Relaxed structures: Pt2Ge on ZnS(001)

The contact is strained to fit the semiconductor's face, in one or more orientations, and the learned potential PET-MAD chose the terminations. DFT then relaxed each cell, with the semiconductor's middle held.

A periodic cell with two interfaces (Ge24Pt46S48Zn47), relaxed in r2SCAN:
165
Lattice="0 7.6198 0 -11.4297 0 0 1.7045 -0.0371 34.8476" pbc="T T T"
S -7.62 1.905 0.673
S -3.81 1.905 0.673
S 0 1.905 0.673
S -7.62 5.715 0.673
S -3.81 5.715 0.673
S 0 5.715 0.673
Zn -9.525 1.905 2.021
Zn -5.715 1.905 2.021
Zn -1.905 1.905 2.021
Zn -9.525 5.715 2.021
Zn -5.715 5.715 2.021
Zn -1.905 5.715 2.021
S -9.525 0 3.367
S -5.715 0 3.367
S -1.905 0 3.367
S -9.525 3.81 3.367
S -5.715 3.81 3.367
S -1.905 3.81 3.367
Zn -7.62 0 4.715
Zn -3.81 0 4.715
Zn 0 0 4.715
Zn -7.62 3.81 4.715
Zn -3.81 3.81 4.715
Zn 0 3.81 4.715
S -7.585 1.91 6.034
S -0.031 1.915 6.045
S -3.814 1.907 6.064
S -7.562 5.708 6.067
S -3.809 5.706 6.07
S -0.045 5.707 6.074
Zn -9.517 1.959 7.319
Zn -9.515 5.739 7.337
Zn -5.714 1.923 7.427
Zn -1.917 1.932 7.43
Zn -5.664 5.627 7.481
Zn -1.952 5.671 7.481
S -9.553 0.054 8.612
S -9.446 3.84 8.654
S -5.699 7.602 8.746
S -1.917 0.008 8.779
S -5.643 3.739 8.907
S -2.002 3.772 8.86
Zn -7.667 0.075 9.972
Zn 0.058 3.853 9.97
Zn 0.029 0.158 10.076
Zn -3.815 0.357 10.091
Zn -7.625 3.864 10.199
Pt -3.816 2.987 10.405
Pt -8.238 5.943 11.743
Pt 0.29 2.113 11.814
Pt 0.274 5.742 11.752
Pt -7.969 1.793 11.873
Ge -5.457 2.065 11.94
Ge -2.183 2.259 12.056
Ge -2.13 5.972 12.248
Ge -9.825 0.084 12.494
Ge -9.45 3.83 12.483
Ge -5.978 6.424 12.466
Pt -3.912 0.05 12.621
Pt -6.63 4.005 12.857
Pt -0.91 0.19 13.42
Pt -1.036 4.005 13.398
Pt -7.635 7.591 14.065
Pt -9.866 1.863 14.327
Pt -9.929 5.523 14.288
Pt -5.565 1.958 14.467
Pt -2.6 1.961 14.606
Pt -5.612 5.682 14.785
Pt -2.584 5.806 14.779
Ge -4.111 3.819 15.371
Ge -4.139 0.074 15.481
Ge -0.384 2.821 15.494
Ge -0.353 6.672 15.541
Ge -7.823 1.974 15.665
Ge -7.944 5.648 15.716
Pt -9.647 7.601 16.441
Pt -9.68 3.778 16.457
Pt -6.397 0.069 16.715
Pt -6.407 3.784 16.71
Pt -2.132 0.036 17.014
Pt -2.135 3.831 16.952
Pt -4.317 1.893 17.421
Pt -4.344 5.663 17.454
Pt -0.007 1.869 17.757
Pt 0 5.644 17.764
Pt -8.157 1.826 18.16
Pt -8.191 5.623 18.178
Ge -2.279 1.935 18.832
Ge -2.267 5.709 18.805
Ge -6.031 2.859 18.935
Ge -9.88 3.703 18.912
Ge -6.059 6.702 18.897
Ge -9.909 7.552 18.869
Pt -3.892 0.025 19.649
Pt -3.858 3.863 19.641
Pt -0.798 -0.003 19.74
Pt -0.738 3.773 19.822
Pt -7.878 3.771 20.343
Pt -7.912 7.581 20.312
Pt -10.158 1.81 20.906
Pt -10.137 5.647 20.888
Pt -5.725 1.835 21.141
Pt -5.727 5.647 21.107
Pt -2.407 1.906 21.399
Pt -2.249 5.72 21.39
Ge -0.004 3.733 22.125
Ge -4.094 3.827 22.05
Ge -4.18 7.546 22.054
Ge -0.143 7.494 22.054
Ge -7.964 1.831 22.177
Ge -7.953 5.676 22.184
Pt -9.38 7.548 23.145
Pt -6.359 -0.022 23.215
Pt -9.194 3.743 23.228
Pt -6.215 3.792 23.201
Pt -2.165 0.013 23.393
Pt -2.086 3.815 23.39
S -9.702 1.824 24.735
S -5.988 1.879 24.723
S -9.706 5.664 24.736
S -5.991 5.689 24.733
S -2.098 1.904 24.806
S -2.104 5.714 24.816
Zn -7.848 1.852 26.116
Zn -4.076 1.876 26.065
Zn -0.154 1.865 26.094
Zn -7.853 5.669 26.119
Zn -4.079 5.691 26.072
Zn -0.159 5.675 26.096
S -4.026 -0.026 27.421
S -4.034 3.78 27.417
S -0.198 3.77 27.435
S -0.193 7.582 27.436
S -7.83 3.762 27.45
S -7.822 7.574 27.457
Zn -9.728 3.773 28.797
Zn -5.925 3.772 28.791
Zn -2.118 3.773 28.777
Zn -9.724 7.583 28.797
Zn -5.918 7.583 28.794
Zn -2.112 7.583 28.779
S -9.725 1.868 30.133
S -5.915 1.868 30.133
S -2.105 1.868 30.133
S -9.725 5.678 30.133
S -5.915 5.678 30.133
S -2.105 5.678 30.133
Zn -7.82 1.868 31.48
Zn -4.01 1.868 31.48
Zn -0.2 1.868 31.48
Zn -7.82 5.678 31.48
Zn -4.01 5.678 31.48
Zn -0.2 5.678 31.48
S -7.82 3.773 32.827
S -4.01 3.773 32.827
S -0.2 3.773 32.827
S -7.82 7.583 32.827
S -4.01 7.583 32.827
S -0.2 7.583 32.827
Zn -9.725 -0.037 34.174
Zn -5.915 -0.037 34.174
Zn -2.105 -0.037 34.174
Zn -9.725 3.773 34.174
Zn -5.915 3.773 34.174
Zn -2.105 3.773 34.174

A periodic cell with two interfaces (Ge30Pt49S53Zn48), relaxed in r2SCAN:
180
Lattice="7.6198 0 0 0 11.4297 0 -0.6319 -4.2206 38.3885" pbc="T T T"
S 0 1.905 0.673
S 3.81 1.905 0.673
S 0 5.715 0.673
S 3.81 5.715 0.673
S 0 9.525 0.673
S 3.81 9.525 0.673
Zn 1.905 1.905 2.021
Zn 5.715 1.905 2.021
Zn 1.905 5.715 2.021
Zn 5.715 5.715 2.021
Zn 1.905 9.525 2.021
Zn 5.715 9.525 2.021
S 1.905 0 3.368
S 5.715 0 3.368
S 1.905 3.81 3.368
S 5.715 3.81 3.368
S 1.905 7.62 3.368
S 5.715 7.62 3.368
Zn 0 0 4.715
Zn 3.81 0 4.715
Zn 0 3.81 4.715
Zn 3.81 3.81 4.715
Zn 0 7.62 4.715
Zn 3.81 7.62 4.715
S -0.017 1.908 6.067
S 3.793 1.908 6.067
S -0.004 5.72 6.061
S 3.806 5.72 6.061
S 0.01 9.518 6.06
S 3.819 9.518 6.06
Zn 1.885 1.916 7.424
Zn 5.695 1.916 7.423
Zn 1.899 5.729 7.412
Zn 5.709 5.729 7.412
Zn 1.913 9.508 7.409
Zn 5.723 9.508 7.409
S 1.917 -0.017 8.738
S 5.728 -0.016 8.737
S 1.842 3.838 8.761
S 5.652 3.838 8.761
S 2.005 7.619 8.787
S 5.813 7.619 8.787
Zn 0.05 0.002 10.115
Zn 3.861 0.002 10.113
Zn -0.041 3.843 10.143
Zn 3.769 3.844 10.143
Zn 0.132 7.609 10.155
Zn 3.942 7.608 10.158
S 3.146 1.895 11.247
S 6.954 1.895 11.251
S 3.776 9.537 11.449
S 3.617 5.729 11.495
S 7.428 5.731 11.488
S -0.037 9.537 11.45
Ge 1.059 5.613 13.415
Ge 4.861 5.611 13.43
Ge 1.075 9.593 13.425
Ge 4.885 9.591 13.425
Ge 3.231 1.908 13.481
Ge 7.041 1.901 13.486
Pt 1.317 3.356 14.315
Pt 5.13 3.352 14.317
Pt 1.322 0.459 14.371
Pt 5.126 0.457 14.372
Pt 1.212 7.577 14.812
Pt 5.019 7.579 14.819
Pt 3.042 -1.651 15.092
Pt 6.853 -1.648 15.098
Pt 3.152 5.368 15.32
Pt 6.96 5.373 15.286
Pt 3.162 2.248 16.165
Pt 6.973 2.267 16.173
Ge 0.236 -0.015 16.624
Ge 4.041 -0.026 16.634
Ge 3.137 7.594 16.584
Ge 6.954 7.588 16.58
Ge 1.208 3.877 16.764
Ge 5.007 3.87 16.769
Pt 1.232 9.239 17.345
Pt 5.046 9.234 17.351
Pt 1.242 6.122 17.689
Pt 5.061 6.122 17.673
Pt 1.301 1.651 18.132
Pt 5.108 1.651 18.133
Pt 3.076 4.021 18.567
Pt 6.889 4.026 18.568
Pt 6.947 -0.504 18.849
Pt 3.128 -0.498 18.866
Pt 3.083 7.845 19.126
Pt 6.894 7.84 19.125
Ge 1.198 -1.928 19.876
Ge 5.012 -1.934 19.877
Ge 3.184 1.902 19.89
Ge 7.011 1.897 19.876
Ge 0.236 5.757 19.976
Ge 4.068 5.759 19.955
Pt 1.241 3.627 20.717
Pt 5.058 3.631 20.72
Pt 5.108 0.449 20.828
Pt 1.289 0.435 20.875
Pt 1.239 7.488 21.378
Pt 5.055 7.483 21.384
Pt 3.097 -1.698 21.69
Pt 6.905 -1.695 21.69
Pt 3.079 5.444 22.265
Pt 6.89 5.456 22.308
Pt 6.912 2.14 22.376
Pt 3.108 2.15 22.386
Ge 4.333 0.024 23.04
Ge 0.43 0.021 23.084
Ge 1.199 3.937 23.152
Ge 4.995 3.943 23.156
Ge 3.122 7.676 23.2
Ge 6.945 7.67 23.274
Pt 1.186 -2.184 23.849
Pt 5.054 -2.208 23.846
Pt 1.214 1.767 24.637
Pt 5.051 1.763 24.641
Pt 3.111 3.909 24.83
Pt 6.92 3.887 24.811
Pt 1.181 6.015 24.915
Pt 5.018 6.025 24.902
Pt 3.036 -0.359 25.067
Pt 6.849 -0.384 25.259
Pt 3.053 8.138 25.671
Pt 6.876 8.168 25.913
Ge 3.129 1.847 26.21
Ge 6.941 1.895 26.251
Ge 1.144 -1.681 26.401
Ge 4.978 -1.692 26.373
Ge 3.112 5.837 26.41
Ge 6.912 5.75 26.416
Pt 3.082 -1.321 27.789
S 6.924 -3.032 28.342
S 3.148 1.025 28.398
S 6.958 1.168 28.37
S 6.953 4.871 28.438
S 3.15 4.955 28.436
Zn 1.28 -2.262 29.409
Zn 4.952 -2.214 29.376
Zn 1.221 1.505 29.691
Zn 5.077 1.512 29.695
Zn 1.23 5.371 29.684
Zn 5.068 5.39 29.69
S 1.287 7.288 30.939
S 5.026 7.309 30.936
S 1.24 -0.447 30.973
S 5.077 -0.438 30.974
S 1.261 3.404 31
S 5.059 3.413 31.001
Zn 3.162 -0.422 32.314
Zn 6.97 -0.424 32.333
Zn 6.971 3.394 32.347
Zn 3.164 7.215 32.324
Zn 6.965 7.232 32.278
Zn 3.163 3.395 32.353
S 3.178 -2.316 33.674
S 6.988 -2.316 33.674
S 3.178 1.494 33.674
S 6.988 1.494 33.674
S 3.178 5.304 33.674
S 6.988 5.304 33.674
Zn 1.273 -2.316 35.021
Zn 5.083 -2.316 35.021
Zn 1.273 1.494 35.021
Zn 5.083 1.494 35.021
Zn 1.273 5.304 35.021
Zn 5.083 5.304 35.021
S 1.273 -0.411 36.368
S 5.083 -0.411 36.368
S 1.273 3.399 36.368
S 5.083 3.399 36.368
S 1.273 7.209 36.368
S 5.083 7.209 36.368
Zn 3.178 -0.411 37.715
Zn 6.988 -0.411 37.715
Zn 3.178 3.399 37.715
Zn 6.988 3.399 37.715
Zn 3.178 7.209 37.715
Zn 6.988 7.209 37.715

A periodic cell with two interfaces (Ge40Pt80S72Zn79), relaxed in r2SCAN:
271
Lattice="7.6198 0 0 0 15.2396 0 1.7253 -6.1051 42.4351" pbc="T T T"
S 3.81 1.905 0.673
S 7.62 1.905 0.673
S 3.81 5.715 0.673
S 7.62 5.715 0.673
S 3.81 9.525 0.673
S 7.62 9.525 0.673
S 3.81 13.335 0.673
S 7.62 13.335 0.673
Zn 1.905 1.905 2.021
Zn 5.715 1.905 2.021
Zn 1.905 5.715 2.021
Zn 5.715 5.715 2.021
Zn 1.905 9.525 2.021
Zn 5.715 9.525 2.021
Zn 1.905 13.335 2.021
Zn 5.715 13.335 2.021
S 1.905 0 3.367
S 5.715 0 3.367
S 1.905 3.81 3.367
S 5.715 3.81 3.367
S 1.905 7.62 3.367
S 5.715 7.62 3.367
S 1.905 11.43 3.367
S 5.715 11.43 3.367
Zn 3.81 0 4.715
Zn 7.62 0 4.715
Zn 3.81 3.81 4.715
Zn 7.62 3.81 4.715
Zn 3.81 7.62 4.715
Zn 7.62 7.62 4.715
Zn 3.81 11.43 4.715
Zn 7.62 11.43 4.715
S 7.633 5.711 6.036
S 3.828 1.895 6.066
S 7.626 1.894 6.054
S 3.824 5.713 6.056
S 3.783 9.536 6.08
S 7.609 9.543 6.071
S 3.796 13.327 6.089
S 7.608 13.332 6.082
Zn 1.91 1.862 7.395
Zn 5.736 1.864 7.422
Zn 1.91 5.707 7.382
Zn 5.742 5.684 7.385
Zn 1.88 9.577 7.449
Zn 5.697 9.574 7.414
Zn 5.705 13.341 7.447
Zn 1.885 13.317 7.455
S 1.957 3.789 8.699
S 5.81 3.787 8.732
S 1.837 7.615 8.718
S 5.727 7.619 8.682
S 1.895 -0.008 8.79
S 5.709 -0.01 8.819
S 5.671 11.445 8.834
S 1.843 11.445 8.88
Zn 3.798 7.603 9.94
Zn 3.869 3.804 10.014
Zn 7.728 3.781 10.098
Zn 7.568 7.57 10.099
Zn 7.624 -0.078 10.183
Zn 3.776 0.047 10.171
Zn 3.783 11.508 10.227
Zn 7.532 11.341 10.255
S 3.83 5.722 11.291
S 3.728 9.459 11.344
S 7.609 5.659 11.445
S 7.834 1.867 11.451
S 4.01 1.994 11.455
S 7.46 9.383 11.589
S 7.529 13.284 11.573
S 3.73 13.474 11.604
Zn 1.958 5.939 12.695
Zn 1.897 9.067 12.736
Zn 5.936 2.193 12.778
Zn 5.648 5.398 12.771
Zn 5.475 8.807 12.816
Pt 1.829 13.306 13.011
Zn 3.229 2.558 13.563
Zn 6.628 -1.417 13.656
Pt 0.832 1.657 13.736
Pt 4.134 -0.92 13.844
Pt 4.704 6.981 14.51
Pt 1.821 7.479 14.734
Pt 3.845 9.578 14.65
Ge 2.909 11.879 14.694
Pt 5.648 3.809 14.759
Pt 2.784 4.769 14.768
Ge 1.894 -0.185 14.949
Pt 1.055 10.148 14.946
Pt 5.907 0.783 14.977
Ge 8.115 3.794 15.017
Ge 7.055 6.918 14.961
Ge 6.178 10.117 15.36
Pt 5.288 12.326 15.486
Pt 8.23 12.915 15.486
Pt 3.421 2.399 16.127
Pt 0.723 1.691 16.417
Pt 3.798 -0.341 16.494
Ge 6.54 -1.009 16.659
Pt 1.045 5.496 16.818
Pt 7.508 8.477 16.843
Ge 5.77 2.256 16.983
Ge 3.743 4.803 17.007
Pt 5.922 5.918 16.992
Ge 2.508 7.94 17.075
Ge 0.88 11.117 17.231
Pt 3.076 12.289 17.228
Pt 4.764 9.072 17.274
Pt 8.187 -2.084 18.642
Pt 6.855 0.646 18.561
Pt 5.341 -1.829 18.685
Ge 2.833 -0.918 18.736
Pt 3.969 1.357 18.744
Ge 1.514 1.889 18.762
Pt 5.356 3.825 18.838
Pt 3.83 6.706 18.793
Pt 2.317 9.819 18.763
Ge 4.586 11.015 18.776
Ge 7.573 4.888 18.939
Ge 6.164 7.781 18.926
Pt 2.42 4.229 19.008
Pt 7.014 10.295 18.959
Pt 1.082 7.249 19.109
Pt 2.773 12.195 20.307
Pt 1.249 -0.056 20.53
Pt 7.434 2.786 20.453
Pt 4.409 8.981 20.524
Ge 6.673 -1.165 20.688
Pt 5.868 5.942 20.651
Ge 5.195 1.862 20.827
Ge 8.27 11.119 20.855
Pt 4.088 -0.551 20.978
Ge 3.654 4.906 21.034
Pt 5.579 11.61 21.036
Ge 2.229 7.964 21.083
Pt 2.59 2.414 21.175
Pt 7.148 8.482 21.221
Pt 0.977 5.394 21.316
Pt 2.536 10.118 22.39
Ge 3.747 -2.631 22.536
Pt 5.618 3.839 22.503
Pt 1.088 -2.104 22.55
Pt 7.201 0.949 22.609
Pt 4.044 6.982 22.642
Ge 2.129 0.323 22.842
Ge 8.319 3.306 22.786
Ge 5.194 9.46 22.785
Ge 6.795 6.472 22.858
Pt 5.9 -1.58 23.011
Pt 4.353 1.298 23.092
Pt 7.33 10.649 23.067
Pt 2.816 4.466 23.311
Pt 1.323 7.52 23.341
Pt 2.772 -3.343 24.601
Ge 4.668 3.267 24.724
Ge 1.423 9.775 24.718
Ge 6.161 0.334 24.818
Pt 5.543 5.754 24.78
Pt 6.642 8.481 24.823
Pt 3.833 9.067 24.825
Ge 7.775 -2.672 24.868
Pt 8.549 -0.31 24.918
Pt 7.141 2.755 24.86
Pt 3.872 -0.792 24.996
Pt 2.272 2.193 24.961
Ge 3.151 6.629 25.037
Pt 5.527 11.599 25.064
Pt 8.404 5.314 25.183
Pt 3.361 4.576 26.348
Pt 1.415 7.858 26.33
Pt 4.74 1.482 26.517
Ge 6.833 6.757 26.645
Pt 7.677 10.558 26.624
Ge 5.295 9.587 26.686
Ge 4.174 -2.555 26.765
Ge 2.455 0.365 26.752
Ge 8.671 3.445 26.829
Pt 1.646 -2.254 26.875
Pt 6.089 -0.931 27.021
Pt 6.159 4.205 27.086
Pt 2.72 2.226 28.454
Ge 4.573 5.552 28.485
Ge 2.135 7.418 28.629
Pt 5.367 7.848 28.564
Ge 1.448 11.101 28.639
Ge 5.184 2.576 28.683
Pt 2.15 4.988 28.815
Pt 5.644 10.789 28.767
Pt 7.647 2.531 28.905
Pt 7.369 -2.402 28.975
Pt 1.959 -0.45 29.049
Ge 7.185 0.089 28.983
Pt 7.384 6.132 29.024
Pt 3.526 -2.797 29.115
Zn 4.496 -0.397 29.126
Pt 7.861 8.99 29.085
Pt 3.258 9.464 29.153
Pt 4.104 3.969 30.368
Pt 5.874 1.251 30.655
Zn 5.528 -2.57 30.786
Zn 1.65 1.634 30.758
Zn 5.85 9.165 30.814
Zn 1.569 -2.305 30.886
Zn 5.994 5.505 31.023
Zn 1.293 5.404 31.098
Zn 1.656 9.159 31.153
S 5.511 -0.532 32.19
S 1.7 -0.311 32.226
S 5.507 3.271 32.246
S 1.68 3.426 32.323
S 5.572 -4.301 32.37
S 1.716 -4.127 32.391
S 5.584 7.321 32.359
S 1.741 7.241 32.451
Zn 3.623 -0.394 33.565
Zn 7.397 -0.387 33.573
Zn 3.658 -4.207 33.68
Zn 7.436 -4.173 33.73
Zn 3.629 3.393 33.667
Zn 7.429 3.412 33.698
Zn 3.688 7.221 33.713
Zn 7.441 7.288 33.765
S 3.635 -2.274 34.991
S 7.437 -2.244 35.018
S 3.609 1.482 34.991
S 7.399 1.495 34.992
S 3.643 5.296 35.019
S 7.425 5.323 35.028
S 3.639 9.133 35.045
S 7.452 9.171 35.09
Zn 1.734 -2.29 36.354
Zn 5.528 -2.288 36.36
Zn 1.702 1.507 36.352
Zn 5.504 1.508 36.363
Zn 1.729 5.322 36.369
Zn 5.53 5.32 36.386
Zn 1.748 9.137 36.393
Zn 5.531 9.14 36.391
S 1.725 -4.2 37.721
S 5.535 -4.2 37.721
S 1.725 -0.39 37.721
S 5.535 -0.39 37.721
S 1.725 3.42 37.721
S 5.535 3.42 37.721
S 1.725 7.229 37.721
S 5.535 7.229 37.721
Zn 3.63 -4.2 39.068
Zn 7.44 -4.2 39.068
Zn 3.63 -0.39 39.068
Zn 7.44 -0.39 39.068
Zn 3.63 3.42 39.068
Zn 7.44 3.42 39.068
Zn 3.63 7.229 39.068
Zn 7.44 7.229 39.068
S 3.63 -2.295 40.415
S 7.44 -2.295 40.415
S 3.63 1.515 40.415
S 7.44 1.515 40.415
S 3.63 5.325 40.415
S 7.44 5.325 40.415
S 3.63 9.134 40.415
S 7.44 9.134 40.415
Zn 1.725 -2.295 41.762
Zn 5.535 -2.295 41.762
Zn 1.725 1.515 41.762
Zn 5.535 1.515 41.762
Zn 1.725 5.325 41.762
Zn 5.535 5.325 41.762
Zn 1.725 9.134 41.762
Zn 5.535 9.134 41.762
